Relaxed surfaces of ScSiS3 (P-31m)

Miller indices refer to the conventional cell with roughly a = 6.2 Å, c = 6.5 Å. A slab's termination, or an adsorbate's site, needn't be the most stable one. Unless it was free, the lattice is the bulk crystal's, which may come from another functional.

A (0001) slab (12 S, 4 Sc and 4 Si atoms), relaxed in r2SCAN+rVV10:
20
Lattice="6.2037 0 0 -3.1018 5.3725 0 0 0 24.5388" pbc="T T F"
S 4.122 0 7.437
S 1.041 1.803 7.437
S -2.061 3.57 7.437
Si 0 0 7.938
Sc 3.102 1.791 9.054
Sc 0 3.582 9.054
Si 0 0 10.158
S 2.081 0 10.667
S -1.04 1.802 10.667
S 2.061 3.57 10.667
S 4.123 0 13.872
S 1.04 1.802 13.872
S -2.061 3.57 13.872
Si 0 0 14.381
Sc 3.102 1.791 15.485
Sc 0 3.582 15.485
Si 0 0 16.601
S 2.081 0 17.101
S -1.041 1.803 17.101
S 2.061 3.57 17.101
